Relaxed structures from a DFT study of a vacancy of O next to a vacancy of Sr in SrTiO3 (I4/mcm); on the O site with 2 Ti at 1.96 Å and 4 Sr at 2.67 to 2.85 Å

They can include metastable forms, forms that only their symmetry keeps from distorting, and reference structures, such as a clean host or a free molecule. Many lattices were held, and may come from another functional. Learned potentials proposed many of the starting structures, and made any amorphous part.

A supercell with the defect (77 O, 25 Sr and 26 Ti atoms), relaxed in r2SCAN:
128
Lattice="11.0356 -5.5178 0 8.2767 8.2767 3.913 -2.7588 2.759 11.7386" pbc="T T T"
Sr 8.282 -0.011 1.942
Sr 5.558 2.697 1.908
Sr 10.983 -2.754 1.959
O 8.218 -2.711 1.971
Sr 2.798 -0.028 1.974
O 5.548 0.042 1.969
O 11.076 0.054 1.97
O 2.631 2.654 1.956
O 4.22 4.049 3.742
O 15.164 4.148 3.796
Ti 8.284 -2.813 3.856
O 4.188 -1.413 3.876
O 9.714 -1.419 3.852
O 6.954 -1.292 3.94
O 12.486 -1.309 3.924
Ti 5.537 -0.008 3.908
Ti 11.028 -0.007 3.906
O 4.059 1.328 3.922
O 9.585 1.333 3.93
O 15.147 1.325 3.889
Ti 2.679 2.672 3.881
Ti 13.857 2.746 3.932
Ti 8.288 2.775 3.886
O 9.741 4.058 3.877
O 12.459 4.222 3.913
O 7.028 4.363 3.932
Ti 5.39 5.382 3.878
Ti 11.047 5.493 3.886
O 9.42 6.772 3.947
O 9.645 -4.131 3.991
O 1.306 1.428 3.995
O 12.37 1.435 4.001
O 6.804 1.505 3.978
O 5.51 5.463 5.833
O 8.332 8.311 5.843
Sr 11.018 -2.76 5.858
O 8.351 -2.647 5.908
O 10.957 -0.063 5.897
Sr 2.739 -0.021 5.853
O 5.477 -0.025 5.886
Sr 8.276 0.003 5.854
Sr 13.771 0.03 5.878
Sr 5.515 2.721 5.893
O 2.815 2.836 5.856
O 8.302 2.813 5.882
Sr 11.046 2.762 5.863
O 13.755 2.835 5.883
Sr 8.32 5.478 5.923
O 11 5.498 5.883
Sr 13.815 5.499 5.856
O 12.436 1.359 7.743
Ti 5.505 5.559 7.736
Ti 8.199 8.24 7.739
Ti 8.286 -2.745 7.796
Ti 5.512 0.002 7.831
Ti 11.046 0.028 7.826
O 1.417 1.362 7.763
O 4.17 1.43 7.827
O 6.925 1.354 7.779
O 9.678 1.418 7.844
Ti 2.769 2.769 7.788
Ti 8.261 2.773 7.807
Ti 13.845 2.769 7.763
O 1.343 4.119 7.835
O 6.848 4.106 7.837
Ti 11.05 5.52 7.815
O 6.968 6.822 7.843
O 9.697 6.963 7.827
O 6.858 -1.405 7.863
O 15.163 1.386 7.891
O 12.37 4.112 7.862
O 4.111 4.187 7.858
O 9.611 4.19 7.891
O 9.614 -1.347 8.028
O 15.098 4.227 7.987
Sr 0.07 2.751 9.723
Sr 11.048 2.791 9.75
Sr 2.793 5.52 9.749
Sr 5.524 8.271 9.723
Sr 2.752 -0.003 9.77
O 5.553 0.068 9.795
Sr 8.261 0.056 9.754
O 11.148 0.129 9.816
O 2.72 2.741 9.782
O 8.226 2.727 9.795
O 13.699 2.676 9.823
Sr 5.511 2.759 9.77
Sr 8.271 5.513 9.773
Sr 13.788 5.539 9.776
O 5.541 5.556 9.798
O 11.063 5.576 9.802
O 8.235 8.237 9.798
O 9.745 -1.454 11.57
O 15.213 4.108 11.592
Ti 8.421 -2.634 11.702
O 6.941 -1.366 11.706
Ti 11.127 0.075 11.735
O 4.063 1.34 11.744
Ti 2.775 2.737 11.718
Ti 8.263 2.738 11.722
Ti 13.839 2.801 11.702
O 4.177 4.099 11.706
O 9.692 4.097 11.686
Ti 5.526 5.513 11.692
Ti 11.021 5.511 11.737
Ti 8.275 8.277 11.687
Ti 5.522 -0.079 11.755
O 9.602 1.324 11.754
O 6.854 1.408 11.806
O 1.26 1.484 11.793
O 1.437 4.226 11.757
O 6.931 4.178 11.76
O 12.454 4.188 11.767
O 4.084 6.864 11.776
O 6.859 6.936 11.798
O 9.615 6.871 11.769
O 12.373 6.943 11.817
O 6.93 9.709 11.76
O 12.378 1.457 11.965
Sr 5.564 8.248 13.637
Sr 10.972 2.793 13.682
O 5.471 5.496 13.718
Sr 8.29 5.513 13.693
O 10.972 5.468 13.712
Sr 13.748 5.569 13.65
O 8.296 8.348 13.711
O 13.997 2.988 13.784
O 16.347 5.333 13.771

A supercell with the defect (161 O, 53 Sr and 54 Ti atoms), relaxed in r2SCAN:
268
Lattice="16.5534 0 0.0001 -8.2767 -13.7946 -3.913 8.2766 8.2766 -11.7385" pbc="T T T"
O 0.036 -5.529 -13.73
Sr 2.798 -5.521 -13.657
O 5.516 -5.5 -13.685
Sr 8.288 -5.524 -13.703
O 10.965 -5.487 -13.69
O 2.711 -2.796 -13.702
Sr 5.551 -2.76 -13.695
O 8.263 -2.76 -13.686
Sr 11.059 -2.788 -13.707
Sr 16.527 -2.758 -13.683
O 13.768 -2.701 -13.689
O 5.538 0.048 -13.683
Sr 8.301 -0.01 -13.703
O 11.036 0.02 -13.686
Sr 13.787 -0.016 -13.706
O 16.582 0.035 -13.684
Sr 19.309 -0.008 -13.699
O 9.712 -6.953 -11.761
Ti -0.055 -5.531 -11.815
Ti 11.087 -5.538 -11.794
Ti 2.749 -2.778 -11.762
Ti 13.783 -2.841 -11.796
O 4.212 -1.453 -11.775
O 15.243 -1.445 -11.768
Ti 5.525 -0.012 -11.762
Ti 19.243 2.674 -11.754
Ti 8.292 2.751 -11.754
O 9.776 4.026 -11.75
O 20.812 4.019 -11.842
O 15.266 4.056 -11.753
Ti 21.96 5.371 -11.754
O 20.657 6.826 -11.764
Ti 2.755 -8.271 -11.741
O -1.28 -6.994 -11.698
O 4.207 -6.961 -11.748
O 12.428 -6.873 -11.671
O 1.449 -6.815 -11.738
O 6.964 -6.813 -11.728
Ti 5.533 -5.52 -11.745
O 4.06 -4.204 -11.727
O 9.574 -4.2 -11.718
O 15.144 -4.158 -11.668
O 1.304 -4.07 -11.732
O 6.814 -4.045 -11.717
Ti 8.308 -2.776 -11.749
O 9.732 -1.449 -11.745
O 6.979 -1.263 -11.732
O 12.488 -1.287 -11.729
O 18.003 -1.293 -11.736
Ti 11.059 -0.021 -11.743
Ti 16.51 -0.047 -11.745
O 4.02 1.29 -11.718
O 9.54 1.301 -11.725
O 15.079 1.303 -11.729
O 6.768 1.541 -11.7
O 12.317 1.483 -11.714
O 17.823 1.472 -11.662
Ti 13.801 2.758 -11.746
O 18.037 4.237 -11.728
O 12.506 4.259 -11.734
O 7.057 4.402 -11.723
Ti 11.026 5.503 -11.749
Ti 16.575 5.513 -11.746
O 9.406 6.742 -11.724
O 15.073 6.818 -11.725
O 12.264 7.026 -11.711
O 17.868 6.969 -11.708
Ti 19.388 8.255 -11.712
O 12.309 -4.031 -11.65
O -2.739 -8.252 -9.772
Sr 0 -8.278 -9.793
O 2.765 -8.252 -9.773
Sr 5.518 -8.276 -9.786
Sr 11.045 -8.279 -9.805
O 8.305 -8.234 -9.771
O -0.008 -5.529 -9.772
Sr 2.741 -5.52 -9.807
O 5.503 -5.521 -9.774
Sr 8.299 -5.517 -9.799
O 10.994 -5.536 -9.767
Sr 13.797 -5.529 -9.83
Sr 5.52 -2.765 -9.798
Sr 11.036 -2.758 -9.782
Sr 16.548 -2.78 -9.801
O 2.763 -2.738 -9.779
O 8.277 -2.732 -9.771
O 13.819 -2.705 -9.766
Sr 2.755 -0.029 -9.785
O 5.494 -0.011 -9.772
Sr 8.284 -0.002 -9.789
O 11.019 -0.003 -9.772
Sr 13.787 -0.015 -9.787
O 16.507 -0.037 -9.768
Sr 11.04 2.749 -9.78
O 8.28 2.793 -9.772
O 13.806 2.788 -9.774
Sr 16.534 2.758 -9.768
O 19.36 2.822 -9.785
O 11.011 5.515 -9.776
Sr 13.796 5.513 -9.782
O 16.531 5.506 -9.772
Sr 19.303 5.538 -9.764
O 22.082 5.481 -9.81
Sr 5.519 2.715 -9.748
Sr 8.309 5.482 -9.723
O -4.065 -9.733 -7.864
O 6.973 -9.722 -7.865
Ti -2.754 -8.279 -7.876
Ti -0.005 -5.523 -7.869
Ti 11.05 -5.514 -7.864
O 12.504 -4.222 -7.874
Ti 13.797 -2.761 -7.861
O 18.012 1.313 -7.891
Ti 19.325 2.758 -7.851
Ti 22.077 5.562 -7.902
Ti 5.521 -11.025 -7.822
O 1.456 -9.731 -7.836
O -1.301 -9.568 -7.816
O 4.213 -9.57 -7.824
O 9.726 -9.576 -7.815
Ti 2.764 -8.27 -7.833
Ti 8.285 -8.267 -7.84
O 1.289 -6.976 -7.807
O 6.811 -6.971 -7.813
O 12.325 -6.975 -7.81
O -1.471 -6.803 -7.791
O 4.051 -6.807 -7.806
O 9.575 -6.806 -7.758
Ti 5.523 -5.521 -7.839
O 1.464 -4.217 -7.836
O 6.978 -4.217 -7.836
O 4.221 -4.045 -7.818
O 9.739 -4.044 -7.815
O 15.261 -4.04 -7.817
Ti 2.758 -2.773 -7.841
Ti 8.282 -2.768 -7.837
O 1.294 -1.453 -7.81
O 6.808 -1.459 -7.811
O 12.327 -1.458 -7.805
O 4.051 -1.294 -7.796
O 9.568 -1.29 -7.794
Ti 5.518 -0.022 -7.841
Ti 11.033 -0.002 -7.824
Ti 16.555 -0.002 -7.836
O 6.97 1.304 -7.842
O 12.493 1.305 -7.841
O 4.211 1.46 -7.813
O 9.732 1.465 -7.818
O 15.254 1.467 -7.818
Ti 8.269 2.757 -7.834
Ti 13.792 2.755 -7.824
O 6.818 4.069 -7.815
O 12.338 4.071 -7.814
O 17.861 4.078 -7.816
O 9.58 4.219 -7.792
O 15.1 4.221 -7.782
O 20.631 4.21 -7.795
Ti 16.561 5.519 -7.833
O 15.089 -1.289 -7.734
O -5.464 -10.971 -5.853
Sr -2.727 -11.032 -5.895
O -0.002 -11.011 -5.862
Sr 2.764 -11.039 -5.863
O 5.549 -10.99 -5.864
Sr 8.265 -10.988 -5.899
O -2.79 -8.303 -5.856
Sr 0.016 -8.279 -5.885
O 2.745 -8.278 -5.863
Sr 5.52 -8.295 -5.858
O 8.243 -8.307 -5.861
Sr 11.049 -8.257 -5.897
O 0.003 -5.488 -5.856
Sr 2.76 -5.524 -5.878
O 5.523 -5.497 -5.86
Sr 8.281 -5.522 -5.871
Sr 13.803 -5.513 -5.894
Sr 0.005 -2.763 -5.894
O 2.739 -2.765 -5.86
Sr 5.521 -2.764 -5.877
O 8.251 -2.771 -5.86
Sr 11.043 -2.759 -5.868
Sr 2.761 0.001 -5.885
O 5.532 0.018 -5.86
Sr 8.283 -0.001 -5.875
O 11.05 0.03 -5.859
Sr 13.785 0.002 -5.867
O 8.256 2.746 -5.859
O 13.769 2.737 -5.86
O 19.258 2.722 -5.855
Sr 5.521 2.774 -5.896
Sr 11.039 2.758 -5.872
Sr 16.556 2.76 -5.872
O 11.087 -5.447 -5.845
O 13.726 -2.821 -5.842
O 16.619 0.079 -5.85
O -6.779 -12.529 -4.013
O 4.143 -12.419 -4.01
O 6.966 -12.393 -3.954
O 9.735 -6.977 -3.96
O 15.245 -1.443 -4.035
Ti -8.13 -13.679 -3.928
O -1.315 -12.489 -3.92
O -4.05 -12.301 -3.903
O 1.432 -12.342 -3.914
Ti 0.029 -11.064 -3.924
Ti 5.532 -11.113 -3.888
Ti -5.433 -10.968 -3.933
O 9.567 -9.757 -3.9
O -1.471 -9.727 -3.895
O 4.07 -9.709 -3.906
O 1.301 -9.577 -3.895
O 6.837 -9.606 -3.873
Ti -2.707 -8.269 -3.948
Ti 2.779 -8.306 -3.919
Ti 8.275 -8.303 -3.925
O -1.306 -6.967 -3.932
O 4.206 -6.958 -3.918
O 1.447 -6.814 -3.903
O 6.965 -6.83 -3.907
O 12.494 -6.805 -3.908
Ti 0.032 -5.518 -3.943
Ti 5.518 -5.53 -3.925
Ti 11.046 -5.534 -3.929
O -1.461 -4.202 -3.877
O 4.062 -4.202 -3.899
O 9.58 -4.205 -3.896
O 1.307 -4.062 -3.892
O 6.822 -4.064 -3.884
Ti 2.777 -2.755 -3.931
Ti 8.277 -2.771 -3.929
Ti 13.806 -2.762 -3.933
O 9.723 -1.451 -3.939
O 4.207 -1.446 -3.925
O 1.448 -1.296 -3.892
O 6.967 -1.298 -3.902
O 12.484 -1.299 -3.897
Ti 5.543 0.005 -3.935
Ti 11.03 -0.005 -3.905
Ti 16.545 -0.012 -3.924
O 4.057 1.308 -3.906
O 9.573 1.309 -3.901
O 15.101 1.313 -3.891
O 6.814 1.464 -3.885
O 12.34 1.458 -3.864
Ti 2.766 2.756 -3.924
Ti 8.289 2.762 -3.924
O -4.229 -9.548 -3.846
O 12.353 -4.047 -3.76
O 17.85 1.445 -3.771
Sr -2.744 -5.574 -2.013
Sr 2.77 -5.53 -1.966
Sr 8.26 -5.529 -1.975
Sr 0.031 -2.795 -2.019
Sr 5.526 -2.764 -1.964
Sr 10.991 -2.753 -1.982
Sr 2.821 -0.007 -2.015
Sr 13.747 0.048 -2.01
O 10.969 -5.573 -1.935
O -0.03 -5.52 -1.941
O 5.502 -5.52 -1.947
O 2.761 -2.727 -1.945
O 8.289 -2.733 -1.947
O 13.958 -2.561 -1.88
O 16.376 -0.162 -1.889
O 5.491 -0.011 -1.946
Sr 8.299 -0.005 -1.945
O 10.997 -0.029 -1.95
Ti 5.519 -0.005 -0.011
